Relaxed structures: Ca(OH)2 on PbI2

In the stack, the two sheets are strained by up to about 3% to share a cell.

The stack (Ca7H14I8O14Pb4), relaxed in r2SCAN+rVV10:
47
Lattice="9.3052 0 0 -4.6526 8.0585 0 0 0 24.5008" pbc="T T F"
I 0.001 2.686 7.045
I 4.652 2.686 7.043
I -2.327 6.715 7.045
I 2.326 6.716 7.045
Pb 0 0.002 8.888
Pb 4.654 0.004 8.884
Pb 2.331 4.026 8.885
Pb 6.973 4.026 8.882
I 2.331 1.339 10.738
I 6.976 1.345 10.74
I -0.01 5.367 10.68
I 4.66 5.38 10.734
H 4.3 0.939 13.26
H 0.97 2.092 13.267
H 6.956 3.241 13.261
H 3.63 4.387 13.27
H 0.316 5.546 13.3
H -3.011 6.695 13.258
H 2.969 7.841 13.264
O 4.299 0.936 14.222
O 0.97 2.092 14.229
O 6.957 3.242 14.223
O 3.627 4.388 14.232
O -3.012 6.692 14.22
O 2.97 7.839 14.226
O 0.315 5.544 14.261
Ca 0.311 0.171 15.396
Ca 6.292 1.32 15.395
Ca 2.968 2.472 15.397
Ca -0.357 3.624 15.4
Ca 5.626 4.775 15.396
Ca 2.306 5.926 15.401
Ca -1.02 7.078 15.4
O 2.305 0.554 16.566
O 8.284 1.706 16.566
O 4.965 2.856 16.565
O 1.64 4.005 16.568
O -1.687 5.159 16.567
O 4.299 6.311 16.566
O 0.975 7.466 16.567
H 2.304 0.554 17.528
H 8.285 1.705 17.528
H 4.963 2.856 17.527
H 1.639 4.007 17.53
H -1.685 5.158 17.529
H 4.298 6.31 17.528
H 0.975 7.462 17.529
